Relaxed point defects in Al4Sb2Te3 (Imm2)

Each is one defect in a periodic cell, named by the atoms that it adds and removes. Nearby atoms may have rearranged, and its site needn't be the most stable one. Unless it was free, the lattice is the bulk crystal's, which may come from another functional.

One interstitial H atom (Al24HSb12Te18, charge -1), loosely relaxed in r2SCAN+rVV10:
55
Lattice="12.7891 0 0 6.3946 -10.6603 -3.0553 4.263 0 -12.221" pbc="T T T"
Te 12.809 -10.62 -13.713
Te 17.061 -10.627 -13.713
Sb 8.514 -6.431 -13.68
Sb 12.782 -6.423 -13.701
Sb 17.071 -6.428 -13.701
Al 8.517 -4.164 -12.257
Al 21.311 -8.676 -12.2
Al 12.798 -4.215 -12.216
Al 17.055 -4.223 -12.212
Al 12.799 -8.597 -12.144
Al 17.053 -8.603 -12.144
Sb 6.408 -4.126 -10.664
Sb 10.641 -4.127 -10.685
Te 14.915 -0.029 -10.737
Te 10.645 -8.753 -10.559
Sb 14.924 -4.225 -10.638
Te 19.2 -8.763 -10.547
Te 14.927 -8.648 -10.516
H 8.534 -6.44 -10.248
Al 6.901 -6.423 -9.423
Al 10.143 -6.418 -9.427
Al 14.92 -6.406 -9.066
Al 6.39 -1.98 -9.091
Al 10.671 -1.988 -9.097
Al 14.92 -2.02 -9.139
Sb 12.574 -6.433 -7.791
Sb 17.262 -6.443 -7.786
Te 8.503 -10.597 -7.595
Te 12.777 -10.609 -7.628
Te 17.051 -10.622 -7.613
Te 4.252 -1.976 -7.467
Te 8.536 -1.956 -7.459
Te 12.804 -1.982 -7.466
Sb 8.521 -6.437 -7.338
Al 12.768 -4.32 -6.198
Al 17.078 -4.318 -6.205
Al 12.75 -8.514 -6.136
Al 17.07 -8.523 -6.126
Al 8.53 -4.174 -6.011
Al 8.511 -8.661 -5.921
Sb 14.926 -4.228 -4.629
Te 14.909 -8.616 -4.504
Sb 6.352 -4.162 -4.519
Sb 10.706 -4.163 -4.511
Te 6.334 -8.678 -4.357
Te 10.701 -8.677 -4.369
Al 14.932 -6.392 -3.079
Al 2.137 -2.037 -3.079
Al 6.375 -6.382 -3.044
Al 10.661 -6.387 -3.043
Al 6.387 -1.966 -3.008
Al 10.687 -1.974 -2.989
Te 8.536 -1.953 -1.371
Te 12.836 -1.964 -1.379
Te 4.24 -1.913 -1.413

One interstitial H atom (Al60HSb30Te45, charge +1), relaxed in r2SCAN+rVV10:
136
Lattice="-10.6576 -10.6603 -9.1657 10.6576 -10.6603 -9.1657 -10.6576 -10.6603 9.1657" pbc="T T T"
Al -2.139 -23.348 -15.248
Al -2.138 -19.29 -15.247
Te -4.264 -23.309 -13.608
Te -4.263 -19.331 -13.608
Te -0.005 -19.328 -13.603
Al -4.281 -25.576 -12.256
Al -4.281 -17.064 -12.256
Al 0.006 -17.058 -12.255
Sb -6.401 -25.539 -10.67
Te -6.206 -21.32 -10.671
Sb -6.401 -17.102 -10.669
Sb -2.137 -17.074 -10.69
Sb 2.132 -17.094 -10.674
Te -2.087 -21.322 -10.63
H -0.283 -21.32 -10.592
Te -6.397 -12.632 -10.546
Te -2.133 -12.624 -10.547
Te 2.132 -12.629 -10.546
Te 6.395 -12.632 -10.545
Al -6.398 -14.895 -9.185
Al -2.135 -14.88 -9.18
Al 2.133 -14.89 -9.184
Al 6.393 -14.899 -9.189
Al -6.397 -23.363 -9.128
Al -10.659 -23.344 -9.131
Al -10.66 -19.297 -9.13
Al -6.396 -19.278 -9.128
Al -2.143 -19.169 -9.059
Sb -8.53 -27.773 -7.611
Sb -8.53 -14.865 -7.612
Sb -4.267 -14.858 -7.611
Sb 0 -14.859 -7.612
Sb 4.263 -14.864 -7.612
Te -8.544 -10.659 -7.631
Te -4.278 -10.66 -7.634
Te -0.009 -10.661 -7.63
Te 4.257 -10.66 -7.634
Te 8.517 -10.659 -7.633
Te -8.522 -23.284 -7.496
Te -4.27 -23.305 -7.47
Te -8.523 -19.354 -7.495
Te -4.269 -19.337 -7.47
Te -0.002 -19.338 -7.471
Al -12.793 -25.559 -6.141
Al -8.521 -25.56 -6.141
Al -12.794 -17.079 -6.141
Al -8.521 -17.077 -6.141
Al -4.259 -17.054 -6.118
Al -0.003 -17.052 -6.116
Al -8.52 -12.682 -6.072
Al -4.26 -12.677 -6.067
Al -0.002 -12.679 -6.064
Al 4.25 -12.681 -6.071
Al -8.519 -8.635 -6.072
Al -4.26 -8.643 -6.066
Al -0.003 -8.643 -6.063
Al 4.25 -8.639 -6.072
Sb -14.924 -25.517 -4.565
Sb -10.657 -25.513 -4.57
Sb -6.397 -25.524 -4.557
Te -14.923 -21.32 -4.582
Te -10.659 -21.32 -4.585
Te -6.399 -21.32 -4.581
Te -2.135 -21.321 -4.579
Sb -14.924 -17.123 -4.564
Sb -10.657 -17.126 -4.569
Sb -6.397 -17.116 -4.558
Sb 2.132 -17.111 -4.552
Sb -2.132 -17.109 -4.545
Te -10.664 -12.65 -4.438
Te -6.396 -12.636 -4.431
Te -2.133 -12.629 -4.425
Te 2.131 -12.628 -4.424
Te -6.396 -8.683 -4.43
Te -2.133 -8.691 -4.424
Te 2.131 -8.692 -4.424
Al -10.652 -14.921 -3.09
Al -6.39 -14.906 -3.082
Al -2.132 -14.897 -3.072
Al 2.123 -14.9 -3.077
Al -6.389 -6.413 -3.081
Al -2.131 -6.424 -3.07
Al 2.123 -6.421 -3.076
Al -14.924 -23.341 -3.017
Al -10.657 -23.338 -3.017
Al -6.393 -23.343 -3.016
Al -2.131 -23.343 -3.014
Al -14.925 -19.3 -3.017
Al -10.658 -19.301 -3.017
Al -6.394 -19.298 -3.016
Al -2.131 -19.298 -3.013
Sb -12.795 -14.907 -1.524
Sb -8.526 -14.887 -1.509
Sb -4.265 -14.873 -1.5
Sb -0.002 -14.868 -1.497
Te -8.656 -10.66 -1.495
Te -4.352 -10.66 -1.52
Te 0.036 -10.66 -1.529
Sb -0.001 -6.452 -1.496
Sb -4.265 -6.448 -1.5
Te -12.791 -19.356 -1.381
Te -8.526 -19.351 -1.38
Te -17.055 -19.347 -1.38
Te -4.264 -19.347 -1.379
Te -0.001 -19.349 -1.376
Te 0 -1.97 -1.378
Al -17.055 -17.084 -0.018
Al -12.792 -17.101 -0.014
Al -8.525 -17.09 -0.018
Al -4.265 -17.081 -0.022
Al 0 -17.08 -0.024
Al -4.266 -12.69 0.035
Al -4.265 -8.63 0.036
Al -0.001 -4.239 -0.025
Al -12.802 -12.813 0.108
Al -8.524 -12.737 0.062
Al -8.524 -8.584 0.062
Sb -2.131 -17.109 1.549
Sb -2.132 -4.21 1.548
Sb -14.923 -17.122 1.556
Sb -10.657 -17.124 1.554
Sb -6.395 -17.117 1.554
Te -10.66 -12.644 1.693
Te -6.4 -12.632 1.682
Te -2.135 -12.625 1.671
Te -6.399 -8.688 1.682
Te -2.135 -8.693 1.672
Al -14.916 -14.927 3.048
Al -10.661 -14.93 3.049
Al -6.402 -14.911 3.032
Al -6.402 -6.41 3.033
Sb -12.789 -14.873 4.621
Sb -8.526 -14.87 4.612
Te -8.527 -10.66 4.585
Al -8.53 -12.684 6.149
Al -8.531 -8.637 6.15
